Relaxed crystal structures

YMg2Si2 (P42/mnm), relaxed in r2SCAN:
{"group": "P4_2/mnm", "cell": {"a": 6.946, "c": 8.56}, "sites": [["Y", "4f", 0.3254, 0.3254, 0], ["Mg", "4g", 0.1785, 0.8215, 0], ["Mg", "4d", 0, 0.5, 0.25], ["Si", "8j", 0.1199, 0.1199, 0.2431]]}

YBe2Si2 (P4/nmm), relaxed in r2SCAN:
{"group": "P4/nmm", "origin": 2, "cell": {"a": 3.913, "c": 9.44}, "sites": [["Y", "2c", 0.25, 0.25, 0.2517], ["Be", "2a", 0.75, 0.25, 0], ["Be", "2c", 0.25, 0.25, 0.6283], ["Si", "2b", 0.75, 0.25, 0.5], ["Si", "2c", 0.25, 0.25, 0.8678]]}

YAl2Si2 (P4/mmm), relaxed in r2SCAN:
{"group": "P4/mmm", "cell": {"a": 4.115, "c": 5.316}, "sites": [["Y", "1a", 0, 0, 0], ["Al", "2e", 0, 0.5, 0.5], ["Si", "2h", 0.5, 0.5, 0.2155]]}
